Relaxed structures from a DFT study of the aqueous cleavage of the Si-Si bond of Si(OH)3-SiH3 (a cluster model of silicon) by water (helped by NH3); 3 further explicit waters

They can include metastable forms and fragments. Learned potentials proposed many of the starting structures.

The reactants' complex (17 H, 1 N, 7 O and 2 Si atoms, singlet), relaxed in B3LYP-D4 in a continuum of water:
27
pbc="F F F"
O 0.792 2.768 -0.405
Si 0.095 1.635 0.579
O 0.306 0.125 0.092
O 0.863 1.985 2.02
Si -2.207 2.077 0.793
O 0.427 2.274 -3.072
N -1.209 -2.012 0.584
O 2.429 -1.36 0.639
O 1.057 -3.702 0.966
O 0.358 -0.397 -2.506
H 0.643 2.654 -1.378
H 0.362 -0.232 -1.517
H 0.646 1.42 2.776
H -2.86 1.125 1.738
H -2.497 3.452 1.29
H -2.906 1.928 -0.516
H 0.382 1.287 -2.99
H -0.446 2.541 -3.399
H -0.671 -1.102 0.396
H -1.821 -1.902 1.398
H -0.507 -2.761 0.769
H 1.661 -0.739 0.459
H 2.853 -1.014 1.438
H -1.78 -2.264 -0.229
H 1.194 -4.052 1.86
H 1.201 -0.836 -2.694
H 1.635 -2.897 0.91

The products' complex (17 H, 1 N, 7 O and 2 Si atoms, singlet), relaxed in B3LYP-D4 in a continuum of water:
27
pbc="F F F"
O 2.373 0.324 0.247
Si 1.164 -0.375 1.163
O 1.696 -0.424 2.741
O 1.115 -1.956 0.715
Si -0.93 -0.76 -2.4
O -2.485 -0.745 1.269
N -0.353 2.662 -0.411
O -0.177 0.446 0.968
O 2.093 2.115 -1.82
O -1.266 -3.18 1.272
H 3.273 -0.015 0.363
H 1.7 0.42 3.216
H -1.333 -1.869 -1.506
H -1.259 -1.125 -3.802
H 0.527 -0.52 -2.293
H -1.67 0.473 -2.042
H 0.288 -2.455 0.933
H -2.84 -0.474 2.128
H -1.215 2.688 -0.963
H -0.311 3.496 0.182
H -0.312 1.755 0.192
H 0.469 2.645 -1.048
H 1.925 1.619 -2.636
H -1.608 -0.253 1.174
H 2.239 1.423 -1.131
H -1.808 -2.35 1.329
H -1.295 -3.565 2.161

An intermediate (17 H, 1 N, 7 O and 2 Si atoms, singlet), relaxed in B3LYP-D4 in a continuum of water:
27
pbc="F F F"
O -2.048 -0.62 -0.487
Si -0.286 -0.843 -0.689
O -0.177 -1.123 0.99
O -0.144 0.745 -1.29
Si -0.495 -2.642 -2.211
O 0.79 1.164 2.334
N 2.944 0.923 0.534
O 1.514 -0.987 -0.808
O -3.106 1.168 1.226
O -0.832 2.666 0.634
H -2.523 -0.483 -1.319
H -1.049 -1.207 1.405
H 0.749 0.959 -1.598
H 0.243 -3.846 -1.721
H -1.885 -3.102 -2.508
H 0.12 -2.31 -3.532
H 0.469 0.3 1.99
H 0.235 1.812 1.838
H 3.126 1.757 -0.034
H 3.829 0.581 0.922
H 2.274 1.153 1.305
H 1.853 -1.831 -0.477
H 2.478 0.17 -0.053
H -2.734 0.466 0.623
H -3.084 0.777 2.112
H -1.689 2.277 0.926
H -0.571 2.076 -0.11

An intermediate (17 H, 1 N, 7 O and 2 Si atoms, singlet), relaxed in B3LYP-D4 in a continuum of water:
27
pbc="F F F"
O 0.937 -2.419 1.516
Si 1.755 -1.297 0.667
O 1.34 0.2 1.146
O 1.406 -1.353 -0.951
Si 1.595 2.691 -0.883
O 3.322 -1.694 0.936
N -1.433 -0.931 -1.328
O -1.925 1.78 -0.616
O -1.737 -1.951 1.346
O -1.319 0.656 1.906
H -0.051 -2.353 1.51
H 1.479 1 0.5
H 1.702 -2.13 -1.452
H 2.181 2.515 -2.279
H 2.22 4.046 -0.573
H 0.238 3.241 -1.344
H 4.011 -1.141 0.537
H -2.411 -2.421 1.858
H -1.665 0.076 -1.192
H -0.405 -1.042 -1.408
H -1.894 -1.292 -2.169
H -1.16 2.339 -0.863
H -2.711 2.285 -0.878
H -1.735 -1.009 1.668
H -1.744 -1.458 -0.489
H -0.356 0.544 1.737
H -1.638 1.116 1.1
